Relaxed surfaces of MoIn23Se30S6 (Cm)

Miller indices refer to the conventional cell with roughly a = 19.6 Å, b = 11.7 Å, c = 15.8 Å, beta = 124.4°. A slab's termination, or an adsorbate's site, needn't be the most stable one. Unless it was free, the lattice is the bulk crystal's, which may come from another functional.

A (001) slab (46 In, 2 Mo, 12 S and 60 Se atoms), relaxed in r2SCAN+rVV10 with the first 54 atoms held:
120
Lattice="11.4232 0 0 0.6241 20.1331 0 0 0 28.6582" pbc="T T F"
Se 5.305 1.396 11.715
Se 7.301 4.731 11.715
Se 11.329 11.463 11.715
Se 1.902 14.798 11.715
S 3.559 4.706 11.805
S 9.582 14.773 11.805
S 1.537 1.226 11.899
S 5.67 8.132 11.899
Se 9.175 8.181 11.897
S 7.561 11.293 11.899
Se 3.775 18.247 11.897
S 11.693 18.199 11.899
In 10.882 2.611 12.536
In 3.467 9.31 12.536
In 5.482 12.677 12.536
In 9.491 19.376 12.536
In 1.451 5.968 12.57
In 7.474 16.034 12.57
In 3.41 2.519 13.244
In 5.416 5.871 13.244
In 9.434 12.585 13.244
In 11.44 15.937 13.244
Mo 7.288 9.31 13.352
Mo 1.888 19.377 13.352
Se 10.512 0.545 14.249
Se 5.113 10.612 14.249
Se 1.085 3.904 14.262
Se 3.096 7.265 14.262
Se 7.108 13.97 14.262
Se 9.12 17.332 14.262
Se 6.797 0.485 15.076
Se 8.809 3.848 15.076
Se 10.829 7.191 15.087
Se 1.397 10.552 15.076
Se 3.409 13.914 15.076
Se 5.429 17.258 15.087
Se 2.656 0.663 15.212
Se 6.695 7.413 15.212
Se 8.679 10.73 15.212
Se 1.295 17.479 15.212
Se 4.699 4.023 15.266
Se 10.723 14.09 15.266
In 9.045 1.423 16.369
In 11.061 4.774 16.368
In 1.646 8.129 16.368
In 8.938 8.322 16.441
In 3.645 11.49 16.369
In 5.662 14.84 16.368
In 7.669 18.196 16.368
In 3.539 18.389 16.441
In 4.937 1.593 16.495
In 6.953 4.963 16.495
In 10.961 11.66 16.495
In 1.554 15.029 16.495
Se 10.905 2.567 7.514
Se 1.433 5.981 7.519
Se 3.519 9.306 7.512
Se 5.506 12.633 7.514
Se 7.456 16.047 7.519
Se 9.543 19.373 7.512
Se 3.486 2.449 8.605
Se 5.514 5.837 8.605
Se 7.585 9.132 8.596
Se 9.51 12.516 8.605
Se 11.538 15.903 8.605
Se 2.185 19.198 8.596
In 1.216 3.841 8.838
In 3.215 7.179 8.841
In 7.24 13.908 8.838
In 9.239 17.245 8.841
In 10.685 0.442 8.863
In 5.286 10.509 8.863
In 3.264 0.321 10.231
In 5.256 3.69 10.176
In 7.285 7.038 10.231
In 9.288 10.387 10.231
In 11.28 13.757 10.176
In 1.885 17.104 10.231
Se 9.161 1.353 10.939
Se 3.761 11.42 10.939
Se 11.154 4.721 10.96
Se 1.736 8.073 10.961
Se 5.754 14.787 10.96
Se 7.76 18.14 10.961
Se 11.043 2.503 18.016
Se 1.633 5.858 18.03
Se 3.637 9.219 18.016
Se 5.643 12.57 18.016
Se 7.657 15.925 18.03
Se 9.661 19.285 18.016
S 7.215 2.518 18.159
S 9.22 5.87 18.156
S 11.232 9.232 18.156
S 1.815 12.585 18.159
S 3.821 15.937 18.156
S 5.833 19.299 18.156
Se 3.477 2.467 18.647
Se 5.492 5.837 18.646
Se 9.5 12.534 18.647
Se 11.515 15.903 18.646
Se 7.502 9.182 18.651
Se 2.102 19.248 18.651
In 7.192 0.248 19.401
In 9.205 3.611 19.402
In 11.21 6.962 19.39
In 1.793 10.315 19.401
In 3.806 13.678 19.402
In 5.81 17.029 19.39
In 3.603 0.117 19.926
In 5.607 3.481 19.92
In 7.623 6.835 19.926
In 9.627 10.184 19.926
In 11.631 13.547 19.92
In 2.223 16.902 19.926
Se 5.758 1.115 21.398
Se 7.762 4.467 21.398
Se 9.793 7.811 21.396
Se 0.358 11.181 21.398
Se 2.362 14.533 21.398
Se 4.393 17.877 21.396
